TiZnCd2In3 (C2/m)

TiZnCd2In3 was built from VZn3Ga3 (R-3m; itself a constructed crystal) by replacing 66.7% of the Zn by Cd in an ordered pattern, then replacing Ga by In, then replacing V by Ti.

r2SCAN: meta-GGA DFT, gave the structure
PBEsol: plane-wave DFT, relaxed for itself
MACE-MPA-0: machine-learned potential, relaxed for itself

Computing times, on virtual CPUs of a shared AMD EPYC server
Method | k-points | One run
r2SCAN | 8×8×8 | 2.6 min on 1 CPU
PBEsol | 8×8×8 | 97 s on 1 CPU
r2SCAN+rVV10 | 8×8×8 | 80 s on 1 CPU
HSE06 | 7×7×7 | 65 s on 8 CPUs
MACE-MPA-0 | n/a | under 1 s on 1 CPU
One run is the wall time to compute the 7-atom cell from scratch, at fixed geometry with those k-points, plus any analysis of its bands, orbitals and charges, which differs between methods.

The density of states is a broadened average over interpolated bands, and can be 20% or more from the value at the Fermi level itself.

The crystal is monoclinic (C2/m). Its primitive cell in POSCAR format:
TiZnCd2In3
1.0
2.9767 1.7529 5.0086
-2.947 1.7015 5.0067
-0.0297 -3.4544 5.0086
Ti Cd Zn In
1 2 1 3
Direct
0 0 0
0 0 0.5
0.5 0 0
0 0.5 0
0.5 0.5 0
0 0.5 0.5
0.5 0 0.5

Property | Method and value
Formation energy (eV/atom) | r2SCAN gives −0.066, PBEsol gives −0.042, MACE-MPA-0 gives −0.015
Volume per atom (Å³) | r2SCAN gives 21.96, PBEsol gives 21.40, MACE-MPA-0 gives 22.39
Bulk modulus (GPa) | MACE-MPA-0 gives 57
Density of states at E_F (states/eV per atom) | r2SCAN gives 0.34, PBEsol gives 0.37
Highest phonon at Γ (cm⁻¹) | PBEsol gives 223, MACE-MPA-0 gives 187

It has no band gap in r2SCAN, and the states at the Fermi level are mainly Ti d and In p. It has none in HSE06 either.

At 0 K, PBEsol finds no imaginary vibration at the zone centre.